Relaxed structures: Fm-3m LiF(100) on I-42m Cu2CdGeSe4(001)

4 cells of LiF(100) on 1 of Cu2CdGeSe4(001), with [01-1] along [100]; the film is strained by +2.6% and +2.6% in the plane and −1.4% along its normal. The learned potential PET-MAD placed the film on the substrate, for up to three pairs of terminations. DFT then relaxed up to 6 Å on each side of the interface, with the rest of the substrate held and the rest of the film rigid, and the same atoms of each slab alone.

The interface (4 Cd, 8 Cu, 36 F, 4 Ge, 36 Li and 16 Se atoms), relaxed in r2SCAN+rVV10:
104
Lattice="5.754 0 0 0 5.754 0 0 0 51.2" pbc="T T F"
Cu 2.879 0.012 6.529
Se 4.601 1.435 6.585
Se 1.166 4.33 6.582
Cd 2.874 2.876 8.037
Ge 5.753 5.752 8.111
Se 1.338 1.329 9.599
Se 4.413 4.424 9.598
Cu 2.877 0 10.848
Cu 0 2.877 10.848
Se 4.204 1.55 12.111
Se 1.55 4.204 12.111
Cd 0 0 13.607
Ge 2.877 2.877 13.607
Se 1.55 1.55 15.103
Se 4.204 4.204 15.103
Cu 2.877 0 16.367
Cu 0 2.877 16.367
Se 4.427 1.327 17.63
Se 1.327 4.427 17.63
Ge 0 0 19.126
Cd 2.877 2.877 19.126
Se 1.327 1.327 20.622
Se 4.427 4.427 20.622
Cu 5.753 2.876 21.869
Cu 2.875 5.752 21.885
Se 4.214 1.55 23.126
Se 1.537 4.201 23.126
Ge 2.875 2.874 24.61
Cd 5.751 5.752 24.659
Se 1.704 1.427 26.12
Se 4.051 4.314 26.122
Cu 5.751 2.866 26.478
F 5.735 2.853 28.923
Li 1.449 1.406 29.026
Li 4.263 1.39 29.044
F 2.858 2.854 29.037
Li 1.45 4.315 29.046
Li 4.26 4.296 29.026
F 2.856 5.73 29.039
F 5.735 5.731 28.962
Li 5.732 5.729 30.945
F 1.407 1.417 30.966
F 4.307 1.416 30.967
Li 2.855 2.853 30.963
Li 5.732 2.853 30.958
F 1.407 4.29 30.967
F 4.308 4.288 30.965
Li 2.856 5.731 30.972
Li 1.412 1.414 32.923
Li 4.297 1.413 32.924
F 2.857 2.853 32.92
F 5.734 2.852 32.924
Li 1.412 4.29 32.924
Li 4.297 4.291 32.923
F 2.857 5.729 32.92
F 5.734 5.729 32.923
F 1.418 1.413 34.882
F 4.295 1.413 34.882
Li 2.857 2.852 34.882
Li 5.734 2.852 34.882
F 1.418 4.29 34.882
F 4.295 4.29 34.882
Li 2.857 5.729 34.882
Li 5.734 5.729 34.882
Li 1.418 1.413 36.837
Li 4.295 1.413 36.837
F 2.857 2.852 36.837
F 5.734 2.852 36.837
Li 1.418 4.29 36.837
Li 4.295 4.29 36.837
F 2.857 5.729 36.837
F 5.734 5.729 36.837
F 1.418 1.413 38.793
F 4.295 1.413 38.793
Li 2.857 2.852 38.793
Li 5.734 2.852 38.793
F 1.418 4.29 38.793
F 4.295 4.29 38.793
Li 2.857 5.729 38.793
Li 5.734 5.729 38.793
Li 1.418 1.413 40.749
Li 4.295 1.413 40.749
F 2.857 2.852 40.749
F 5.734 2.852 40.749
Li 1.418 4.29 40.749
Li 4.295 4.29 40.749
F 2.857 5.729 40.749
F 5.734 5.729 40.749
F 1.42 1.412 42.708
F 4.297 1.412 42.708
Li 2.862 2.855 42.72
Li 5.739 2.855 42.72
F 1.42 4.289 42.708
F 4.297 4.289 42.708
Li 2.862 5.732 42.72
Li 5.739 5.732 42.72
Li 1.419 1.412 44.627
Li 4.296 1.412 44.627
Li 1.419 4.289 44.627
Li 4.296 4.289 44.627
F 2.861 2.851 44.706
F 5.739 2.851 44.706
F 2.861 5.728 44.706
F 5.739 5.728 44.706

The strained slab of Fm-3m LiF(100) alone (36 F and 36 Li atoms), relaxed in r2SCAN+rVV10:
72
Lattice="5.754 0 0 0 5.754 0 0 0 28.8" pbc="T T F"
F 2.856 2.849 6.546
F 5.733 2.849 6.546
F 2.857 5.726 6.546
F 5.734 5.726 6.546
Li 1.414 1.411 6.605
Li 4.292 1.402 6.605
Li 1.415 4.289 6.605
Li 4.291 4.279 6.605
F 1.418 1.411 8.53
F 4.295 1.41 8.53
Li 2.852 2.848 8.516
Li 5.73 2.848 8.517
F 1.418 4.288 8.53
F 4.295 4.287 8.53
Li 2.854 5.725 8.52
Li 5.731 5.724 8.517
Li 1.412 1.412 10.488
Li 4.29 1.412 10.488
F 2.856 2.849 10.487
F 5.733 2.849 10.487
Li 1.412 4.286 10.487
Li 4.288 4.29 10.488
F 2.856 5.726 10.487
F 5.733 5.726 10.487
F 1.415 1.411 12.447
F 4.293 1.411 12.447
Li 2.854 2.85 12.447
Li 5.731 2.85 12.447
F 1.415 4.288 12.447
F 4.293 4.288 12.447
Li 2.854 5.727 12.447
Li 5.731 5.727 12.447
Li 1.415 1.411 14.403
Li 4.293 1.411 14.403
F 2.854 2.85 14.403
F 5.731 2.85 14.403
Li 1.415 4.288 14.403
Li 4.293 4.288 14.403
F 2.854 5.727 14.403
F 5.731 5.727 14.403
F 1.415 1.411 16.359
F 4.293 1.411 16.359
Li 2.854 2.85 16.359
Li 5.731 2.85 16.359
F 1.415 4.288 16.359
F 4.293 4.288 16.359
Li 2.854 5.727 16.359
Li 5.731 5.727 16.359
Li 1.415 1.411 18.314
Li 4.293 1.411 18.314
F 2.854 2.85 18.314
F 5.731 2.85 18.314
Li 1.415 4.288 18.314
Li 4.293 4.288 18.314
F 2.854 5.727 18.314
F 5.731 5.727 18.314
F 1.418 1.41 20.273
F 4.295 1.41 20.273
Li 2.86 2.853 20.286
Li 5.737 2.853 20.286
F 1.418 4.287 20.273
F 4.295 4.287 20.273
Li 2.86 5.73 20.286
Li 5.737 5.73 20.286
Li 1.416 1.41 22.193
Li 4.293 1.41 22.193
Li 1.416 4.287 22.193
Li 4.293 4.287 22.193
F 2.859 2.849 22.272
F 5.736 2.849 22.272
F 2.859 5.726 22.272
F 5.736 5.726 22.272
